Relaxed structures from a DFT study of these cases:
- B2H6 adsorbed on bare Si(100), with buckled dimers (p(2×2))
- the reaction B2H6 → B2H5* + H* on bare Si(100), with buckled dimers (p(2×2))

They can include metastable forms and reference structures, such as a clean host or a free molecule. Learned potentials proposed many of the starting structures, and made any amorphous part.

A slab (B2H22Si56), relaxed in r2SCAN+rVV10 with the first 32 atoms held:
80
Lattice="10.8715 0 0 0 10.8715 0 0 0 27.5" pbc="T T F"
H 0.814 0.798 6.007
H 6.227 0.815 6
H 1.92 1.904 6.007
H 7.338 1.927 6
H 3.515 3.532 6.007
H 8.969 3.509 6
H 4.622 4.638 6.007
H 10.08 4.62 6
H 6.25 6.233 6.007
H 0.791 6.251 6
H 7.356 7.339 6.007
H 1.903 7.362 6
H 3.533 8.945 6
H 8.951 8.968 6.007
H 4.644 10.056 6
H 10.057 10.074 6.007
Si 0 0 6.928
Si 5.436 0 6.928
Si 2.718 2.718 6.928
Si 8.154 2.718 6.928
Si 0 5.436 6.928
Si 5.436 5.436 6.928
Si 2.718 8.154 6.928
Si 8.154 8.154 6.928
Si 4.077 1.359 8.287
Si 9.513 1.359 8.287
Si 1.359 4.077 8.287
Si 6.795 4.077 8.287
Si 4.077 6.795 8.287
Si 9.513 6.795 8.287
Si 1.359 9.513 8.287
Si 6.795 9.513 8.287
Si 8.145 0.012 9.645
Si 5.482 2.672 9.645
Si 10.826 2.763 9.641
Si 2.708 5.445 9.644
Si 8.162 5.426 9.644
Si 0.045 8.109 9.645
Si 5.388 8.201 9.639
Si 2.729 10.862 9.644
Si 1.339 1.383 10.9
Si 4.102 4.06 10.903
Si 6.769 6.821 10.896
Si 9.535 9.495 10.905
Si 6.817 1.335 11.102
Si 9.491 4.095 11.096
Si 1.382 6.774 11.101
Si 4.055 9.533 11.098
Si 0.006 0.003 12.232
Si 2.722 2.718 12.225
Si 5.437 5.44 12.226
Si 8.151 8.158 12.218
Si 8.157 2.715 12.507
Si 10.869 5.433 12.501
Si 2.726 8.149 12.509
Si 5.443 10.858 12.508
Si 6.646 4.089 13.735
Si 9.49 6.943 13.722
Si 9.664 1.357 13.765
Si 4.074 1.491 13.752
Si 1.359 3.928 13.754
Si 4.248 6.809 13.769
Si 6.788 9.341 13.77
Si 1.21 9.501 13.764
Si 2.017 0.687 14.498
Si 3.414 4.756 14.473
Si 8.845 10.166 14.486
Si 7.499 6.085 14.628
Si 0.452 2.271 15.215
Si 4.981 3.17 15.17
Si 10.408 8.583 15.186
Si 5.871 7.718 15.277
H 8.374 5.641 16.217
H 8.084 2.832 16.277
H 6.903 4.379 17.01
B 7.786 3.409 17.27
B 7.926 5.141 17.256
H 8.796 4.246 17.591
H 7.68 5.887 18.141
H 7.441 2.864 18.265

A slab (B2H22Si56), relaxed in r2SCAN+rVV10 with the first 32 atoms held:
80
Lattice="10.8715 0 0 0 10.8715 0 0 0 27.5" pbc="T T F"
H 0.814 0.798 6.007
H 6.227 0.815 6
H 1.92 1.904 6.007
H 7.338 1.927 6
H 3.515 3.532 6.007
H 8.969 3.509 6
H 4.622 4.638 6.007
H 10.08 4.62 6
H 6.25 6.233 6.007
H 0.791 6.251 6
H 7.356 7.339 6.007
H 1.903 7.362 6
H 3.533 8.945 6
H 8.951 8.968 6.007
H 4.644 10.056 6
H 10.057 10.074 6.007
Si 0 0 6.928
Si 5.436 0 6.928
Si 2.718 2.718 6.928
Si 8.154 2.718 6.928
Si 0 5.436 6.928
Si 5.436 5.436 6.928
Si 2.718 8.154 6.928
Si 8.154 8.154 6.928
Si 4.077 1.359 8.287
Si 9.513 1.359 8.287
Si 1.359 4.077 8.287
Si 6.795 4.077 8.287
Si 4.077 6.795 8.287
Si 9.513 6.795 8.287
Si 1.359 9.513 8.287
Si 6.795 9.513 8.287
Si 8.144 0.009 9.645
Si 5.481 2.672 9.644
Si 10.824 2.766 9.64
Si 2.709 5.447 9.645
Si 8.165 5.425 9.643
Si 0.047 8.108 9.644
Si 5.39 8.2 9.641
Si 2.726 10.863 9.644
Si 1.333 1.385 10.898
Si 4.099 4.056 10.904
Si 6.775 6.817 10.897
Si 9.537 9.493 10.905
Si 6.817 1.337 11.1
Si 9.491 4.099 11.099
Si 1.381 6.773 11.101
Si 4.055 9.532 11.097
Si 0.001 0.003 12.228
Si 2.715 2.722 12.222
Si 5.444 5.436 12.226
Si 8.154 8.151 12.226
Si 8.161 2.713 12.507
Si 0.007 5.428 12.508
Si 2.72 8.153 12.508
Si 5.432 10.87 12.503
Si 4.058 1.508 13.733
Si 1.208 9.525 13.745
Si 9.679 1.371 13.767
Si 1.352 3.912 13.769
Si 6.646 4.066 13.76
Si 4.231 6.789 13.754
Si 9.516 6.937 13.757
Si 6.794 9.364 13.755
Si 3.412 4.728 14.484
Si 7.463 6.12 14.496
Si 8.854 10.186 14.475
Si 2.052 0.662 14.61
Si 4.979 3.15 15.196
Si 5.889 7.699 15.208
Si 10.42 8.61 15.193
Si 0.432 2.287 15.268
H 2.771 8.237 15.951
H 2.799 0.223 16.314
B 2.912 8.652 17.053
H 3.891 9.563 17.072
H 1.919 9.522 17.305
B 2.897 10.367 17.3
H 3.033 7.945 17.997
H 3.006 0.045 18.343

A slab (B2H22Si56), relaxed in r2SCAN+rVV10 with the first 32 atoms held:
80
Lattice="10.8715 0 0 0 10.8715 0 0 0 27.5" pbc="T T F"
H 0.814 0.798 6.007
H 6.227 0.815 6
H 1.92 1.904 6.007
H 7.338 1.927 6
H 3.515 3.532 6.007
H 8.969 3.509 6
H 4.622 4.638 6.007
H 10.08 4.62 6
H 6.25 6.233 6.007
H 0.791 6.251 6
H 7.356 7.339 6.007
H 1.903 7.362 6
H 3.533 8.945 6
H 8.951 8.968 6.007
H 4.644 10.056 6
H 10.057 10.074 6.007
Si 0 0 6.928
Si 5.436 0 6.928
Si 2.718 2.718 6.928
Si 8.154 2.718 6.928
Si 0 5.436 6.928
Si 5.436 5.436 6.928
Si 2.718 8.154 6.928
Si 8.154 8.154 6.928
Si 4.077 1.359 8.287
Si 9.513 1.359 8.287
Si 1.359 4.077 8.287
Si 6.795 4.077 8.287
Si 4.077 6.795 8.287
Si 9.513 6.795 8.287
Si 1.359 9.513 8.287
Si 6.795 9.513 8.287
Si 8.144 0.01 9.644
Si 5.484 2.673 9.639
Si 10.827 2.763 9.643
Si 2.709 5.446 9.645
Si 8.164 5.426 9.645
Si 0.045 8.109 9.641
Si 5.389 8.198 9.644
Si 2.727 10.86 9.644
Si 1.336 1.377 10.903
Si 4.101 4.051 10.899
Si 6.768 6.811 10.905
Si 9.532 9.489 10.902
Si 6.818 1.34 11.096
Si 9.493 4.101 11.099
Si 1.38 6.777 11.097
Si 4.054 9.534 11.1
Si 10.865 -0.001 12.232
Si 2.716 2.714 12.218
Si 5.436 5.428 12.233
Si 8.149 8.153 12.226
Si 5.426 0.012 12.5
Si 8.152 2.724 12.504
Si 0.005 5.44 12.505
Si 2.712 8.156 12.509
Si 1.389 3.934 13.728
Si 4.227 6.785 13.741
Si 6.796 9.385 13.745
Si 9.668 1.38 13.762
Si 4.084 1.526 13.76
Si 6.631 4.055 13.77
Si 9.511 6.944 13.758
Si 1.204 9.516 13.766
Si 2.027 0.709 14.481
Si 7.458 6.109 14.477
Si 8.852 10.195 14.488
Si 3.377 4.781 14.654
Si 0.467 2.294 15.193
Si 5.896 7.707 15.17
Si 10.407 8.612 15.214
Si 5.012 3.136 15.271
H 2.736 5.005 16.35
H 1.733 6.791 16.637
H 3.776 6.825 16.618
B 2.697 6.138 16.855
B 4.035 6.542 17.891
H 4.914 5.753 17.974
H 2.864 5.896 18.114
H 3.993 7.559 18.499

A slab (B2H22Si56), relaxed in r2SCAN+rVV10 with the first 32 atoms held:
80
Lattice="10.8715 0 0 0 10.8715 0 0 0 27.5" pbc="T T F"
H 0.814 0.798 6.007
H 6.227 0.815 6
H 1.92 1.904 6.007
H 7.338 1.927 6
H 3.515 3.532 6.007
H 8.969 3.509 6
H 4.622 4.638 6.007
H 10.08 4.62 6
H 6.25 6.233 6.007
H 0.791 6.251 6
H 7.356 7.339 6.007
H 1.903 7.362 6
H 3.533 8.945 6
H 8.951 8.968 6.007
H 4.644 10.056 6
H 10.057 10.074 6.007
Si 0 0 6.928
Si 5.436 0 6.928
Si 2.718 2.718 6.928
Si 8.154 2.718 6.928
Si 0 5.436 6.928
Si 5.436 5.436 6.928
Si 2.718 8.154 6.928
Si 8.154 8.154 6.928
Si 4.077 1.359 8.287
Si 9.513 1.359 8.287
Si 1.359 4.077 8.287
Si 6.795 4.077 8.287
Si 4.077 6.795 8.287
Si 9.513 6.795 8.287
Si 1.359 9.513 8.287
Si 6.795 9.513 8.287
Si 8.144 0.011 9.644
Si 5.484 2.671 9.64
Si 10.825 2.764 9.644
Si 2.708 5.446 9.643
Si 8.165 5.426 9.645
Si 0.046 8.108 9.641
Si 5.391 8.199 9.644
Si 2.727 10.861 9.645
Si 1.338 1.381 10.903
Si 4.102 4.054 10.895
Si 6.776 6.816 10.904
Si 9.536 9.492 10.899
Si 6.816 1.339 11.099
Si 9.489 4.098 11.103
Si 1.379 6.774 11.098
Si 4.055 9.535 11.1
Si 10.869 0.001 12.228
Si 2.716 2.722 12.22
Si 5.436 5.437 12.221
Si 8.156 8.158 12.227
Si 5.432 0.008 12.506
Si 8.145 2.722 12.511
Si 10.87 5.438 12.508
Si 2.715 8.154 12.505
Si 1.37 3.925 13.74
Si 4.23 6.783 13.734
Si 9.659 1.363 13.763
Si 4.076 1.523 13.758
Si 6.627 4.074 13.768
Si 9.51 6.946 13.761
Si 6.793 9.37 13.757
Si 1.204 9.509 13.76
Si 2.018 0.703 14.474
Si 7.444 6.134 14.483
Si 8.853 10.173 14.499
Si 3.373 4.783 14.611
Si 0.454 2.277 15.201
Si 5.873 7.707 15.193
Si 10.426 8.596 15.223
Si 4.995 3.148 15.256
H 2.66 5.43 16.222
B 3.187 5.267 17.329
H 4.289 5.649 17.518
H 3.005 4.036 17.703
H 2.341 5.849 18.148
H 1.029 4.28 18.213
B 2.124 4.601 18.532
H 2.55 4.477 19.633

A slab (B2H22Si56), relaxed in r2SCAN+rVV10 with the first 32 atoms held:
80
Lattice="10.8715 0 0 0 10.8715 0 0 0 27.5" pbc="T T F"
H 0.814 0.798 6.007
H 6.227 0.815 6
H 1.92 1.904 6.007
H 7.338 1.927 6
H 3.515 3.532 6.007
H 8.969 3.509 6
H 4.622 4.638 6.007
H 10.08 4.62 6
H 6.25 6.233 6.007
H 0.791 6.251 6
H 7.356 7.339 6.007
H 1.903 7.362 6
H 3.533 8.945 6
H 8.951 8.968 6.007
H 4.644 10.056 6
H 10.057 10.074 6.007
Si 0 0 6.928
Si 5.436 0 6.928
Si 2.718 2.718 6.928
Si 8.154 2.718 6.928
Si 0 5.436 6.928
Si 5.436 5.436 6.928
Si 2.718 8.154 6.928
Si 8.154 8.154 6.928
Si 4.077 1.359 8.287
Si 9.513 1.359 8.287
Si 1.359 4.077 8.287
Si 6.795 4.077 8.287
Si 4.077 6.795 8.287
Si 9.513 6.795 8.287
Si 1.359 9.513 8.287
Si 6.795 9.513 8.287
Si 8.144 0.008 9.646
Si 5.477 2.674 9.641
Si 10.837 2.76 9.643
Si 8.165 5.427 9.643
Si 2.702 5.45 9.644
Si 0.045 8.107 9.642
Si 5.393 8.195 9.643
Si 2.728 10.864 9.645
Si 1.349 1.384 10.917
Si 4.091 4.057 10.897
Si 6.773 6.812 10.908
Si 9.535 9.486 10.903
Si 6.81 1.338 11.095
Si 9.502 4.101 11.085
Si 1.376 6.778 11.106
Si 4.054 9.531 11.091
Si 2.709 2.742 12.242
Si 5.414 5.446 12.216
Si 8.15 8.155 12.237
Si 0 10.869 12.227
Si 8.168 2.716 12.478
Si 10.862 5.438 12.511
Si 2.716 8.164 12.508
Si 5.433 10.863 12.5
Si 9.652 1.353 13.749
Si 6.7 4.115 13.708
Si 4.214 6.782 13.738
Si 4.047 1.469 13.751
Si 1.354 3.937 13.76
Si 9.519 6.956 13.774
Si 6.783 9.361 13.77
Si 1.203 9.515 13.768
Si 1.974 0.714 14.504
Si 7.45 6.176 14.494
Si 8.842 10.171 14.499
Si 3.258 4.889 14.755
Si 4.945 3.248 15.021
Si 0.411 2.289 15.202
Si 5.849 7.709 15.207
Si 10.425 8.608 15.226
H 3.133 5.418 16.307
H 2.55 3.462 16.868
B 5.057 3.301 17.046
B 3.184 4.417 17.184
H 6.097 3.787 17.41
H 4.43 4.401 17.496
H 4.692 2.329 17.635
H 2.749 5.065 18.095

A slab (B2H22Si56), relaxed in r2SCAN+rVV10 with the first 32 atoms held:
80
Lattice="10.8715 0 0 0 10.8715 0 0 0 27.5" pbc="T T F"
H 0.814 0.798 6.007
H 6.227 0.815 6
H 1.92 1.904 6.007
H 7.338 1.927 6
H 3.515 3.532 6.007
H 8.969 3.509 6
H 4.622 4.638 6.007
H 10.08 4.62 6
H 6.25 6.233 6.007
H 0.791 6.251 6
H 7.356 7.339 6.007
H 1.903 7.362 6
H 3.533 8.945 6
H 8.951 8.968 6.007
H 4.644 10.056 6
H 10.057 10.074 6.007
Si 0 0 6.928
Si 5.436 0 6.928
Si 2.718 2.718 6.928
Si 8.154 2.718 6.928
Si 0 5.436 6.928
Si 5.436 5.436 6.928
Si 2.718 8.154 6.928
Si 8.154 8.154 6.928
Si 4.077 1.359 8.287
Si 9.513 1.359 8.287
Si 1.359 4.077 8.287
Si 6.795 4.077 8.287
Si 4.077 6.795 8.287
Si 9.513 6.795 8.287
Si 1.359 9.513 8.287
Si 6.795 9.513 8.287
Si 8.139 0.022 9.644
Si 5.472 2.685 9.645
Si 10.826 2.762 9.641
Si 8.177 5.413 9.643
Si 2.696 5.454 9.642
Si 0.035 8.117 9.645
Si 5.403 8.186 9.641
Si 2.727 10.863 9.647
Si 1.335 1.384 10.905
Si 4.08 4.068 10.903
Si 6.789 6.8 10.901
Si 9.53 9.511 10.907
Si 6.821 1.36 11.099
Si 9.501 4.087 11.111
Si 1.357 6.769 11.1
Si 4.067 9.522 11.084
Si 0.006 0.003 12.24
Si 2.717 2.721 12.228
Si 5.483 5.387 12.222
Si 8.205 8.107 12.216
Si 5.429 0.011 12.476
Si 8.156 2.722 12.533
Si 10.866 5.433 12.531
Si 2.707 8.16 12.48
Si 4.068 1.508 13.732
Si 4.137 6.712 13.719
Si 6.878 9.449 13.709
Si 9.686 1.374 13.786
Si 1.343 3.901 13.78
Si 6.708 4.148 13.79
Si 9.436 6.877 13.786
Si 1.215 9.514 13.753
Si 3.434 4.627 14.481
Si 6.256 7.333 14.47
Si 8.959 10.152 14.482
Si 2.063 0.659 14.595
Si 7.8 5.787 15.142
Si 5.048 3.123 15.174
Si 10.455 8.533 15.176
Si 0.446 2.272 15.276
H 4.012 9.595 15.825
H 2.697 0.22 16.406
H 5.548 10.795 16.481
B 3.15 9.995 16.72
B 4.888 9.858 16.79
H 2.4 9.127 17.009
H 5.353 8.824 17.149
H 3.992 10.237 17.693

A slab (B2H22Si56), relaxed in r2SCAN+rVV10 with the first 32 atoms held:
80
Lattice="10.8715 0 0 0 10.8715 0 0 0 27.5" pbc="T T F"
H 0.814 0.797 6.007
H 6.227 0.815 6
H 1.92 1.904 6.007
H 7.338 1.927 6
H 3.515 3.532 6.007
H 8.969 3.509 6
H 4.622 4.638 6.007
H 10.08 4.62 6
H 6.25 6.233 6.007
H 0.791 6.251 6
H 7.356 7.339 6.007
H 1.903 7.362 6
H 3.533 8.945 6
H 8.951 8.968 6.007
H 4.644 10.056 6
H 10.057 10.074 6.007
Si 0 0 6.928
Si 5.436 0 6.928
Si 2.718 2.718 6.928
Si 8.154 2.718 6.928
Si 0 5.436 6.928
Si 5.436 5.436 6.928
Si 2.718 8.154 6.928
Si 8.154 8.154 6.928
Si 4.077 1.359 8.287
Si 9.513 1.359 8.287
Si 1.359 4.077 8.287
Si 6.795 4.077 8.287
Si 4.077 6.795 8.287
Si 9.513 6.795 8.287
Si 1.359 9.513 8.287
Si 6.795 9.513 8.287
Si 8.143 0.013 9.643
Si 5.472 2.688 9.642
Si 10.835 2.759 9.643
Si 8.171 5.416 9.644
Si 2.702 5.452 9.646
Si 0.036 8.114 9.643
Si 5.401 8.182 9.644
Si 2.728 10.861 9.645
Si 1.344 1.38 10.914
Si 4.094 4.069 10.912
Si 6.776 6.788 10.912
Si 9.524 9.493 10.912
Si 6.816 1.356 11.083
Si 9.509 4.096 11.098
Si 1.364 6.778 11.097
Si 4.056 9.519 11.082
Si 10.868 -0.001 12.24
Si 2.699 2.749 12.229
Si 5.428 5.434 12.248
Si 8.17 8.117 12.219
Si 8.169 2.712 12.496
Si 0.004 5.433 12.52
Si 2.71 8.157 12.495
Si 5.442 10.869 12.46
Si 4.039 1.447 13.713
Si 6.739 4.143 13.739
Si 4.151 6.731 13.728
Si 6.845 9.408 13.697
Si 9.672 1.373 13.776
Si 1.403 3.958 13.762
Si 9.482 6.92 13.754
Si 1.213 9.509 13.764
Si 1.977 0.706 14.494
Si 8.898 10.174 14.488
Si 4.9 3.268 14.9
Si 3.19 4.952 14.937
Si 7.655 5.97 14.875
Si 5.939 7.638 14.974
Si 0.45 2.311 15.199
Si 10.43 8.577 15.179
H 2.846 5.316 16.344
H 2.92 8.494 16.414
H 4.719 9.423 16.65
B 5.441 8.334 16.798
B 3.772 8.703 17.222
H 4.493 7.605 17.347
H 6.281 8.552 17.614
H 3.527 9.155 18.293

A slab (B2H22Si56), relaxed in r2SCAN+rVV10 with the first 32 atoms held:
80
Lattice="10.8715 0 0 0 10.8715 0 0 0 27.5" pbc="T T F"
H 0.814 0.798 6.007
H 6.227 0.815 6
H 1.92 1.904 6.007
H 7.338 1.927 6
H 3.515 3.532 6.007
H 8.969 3.509 6
H 4.622 4.638 6.007
H 10.08 4.62 6
H 6.25 6.233 6.007
H 0.791 6.251 6
H 7.356 7.339 6.007
H 1.903 7.362 6
H 3.533 8.945 6
H 8.951 8.968 6.007
H 4.644 10.056 6
H 10.057 10.074 6.007
Si 0 0 6.928
Si 5.436 0 6.928
Si 2.718 2.718 6.928
Si 8.154 2.718 6.928
Si 0 5.436 6.928
Si 5.436 5.436 6.928
Si 2.718 8.154 6.928
Si 8.154 8.154 6.928
Si 4.077 1.359 8.287
Si 9.513 1.359 8.287
Si 1.359 4.077 8.287
Si 6.795 4.077 8.287
Si 4.077 6.795 8.287
Si 9.513 6.795 8.287
Si 1.359 9.513 8.287
Si 6.795 9.513 8.287
Si 8.141 0.009 9.645
Si 5.48 2.672 9.644
Si 10.826 2.766 9.64
Si 2.71 5.443 9.647
Si 8.165 5.425 9.642
Si 0.045 8.108 9.643
Si 5.39 8.201 9.64
Si 2.727 10.864 9.644
Si 1.334 1.384 10.9
Si 4.095 4.047 10.91
Si 6.772 6.816 10.896
Si 9.531 9.49 10.902
Si 6.817 1.34 11.1
Si 9.493 4.1 11.099
Si 1.38 6.772 11.098
Si 4.057 9.536 11.097
Si 10.865 0.001 12.218
Si 2.715 2.711 12.238
Si 5.438 5.437 12.221
Si 8.152 8.147 12.226
Si 5.433 0.004 12.508
Si 8.163 2.714 12.505
Si 0.008 5.43 12.509
Si 2.717 8.158 12.499
Si 4.221 6.793 13.747
Si 1.209 9.536 13.724
Si 9.681 1.371 13.765
Si 4.068 1.511 13.76
Si 1.349 3.912 13.773
Si 6.652 4.078 13.751
Si 9.528 6.948 13.762
Si 6.802 9.371 13.752
Si 3.409 4.733 14.479
Si 7.477 6.127 14.496
Si 8.866 10.184 14.478
Si 2.063 0.651 14.642
Si 4.991 3.175 15.198
Si 5.886 7.703 15.186
Si 10.443 8.618 15.194
Si 0.429 2.289 15.274
H 2.325 10.82 16.305
H 4.161 9.872 16.38
H 3.074 8.18 16.919
B 3.355 10.696 16.982
H 3.923 0.795 17.347
B 3.767 9.039 17.354
H 2.955 9.955 17.951
H 4.666 8.86 18.105
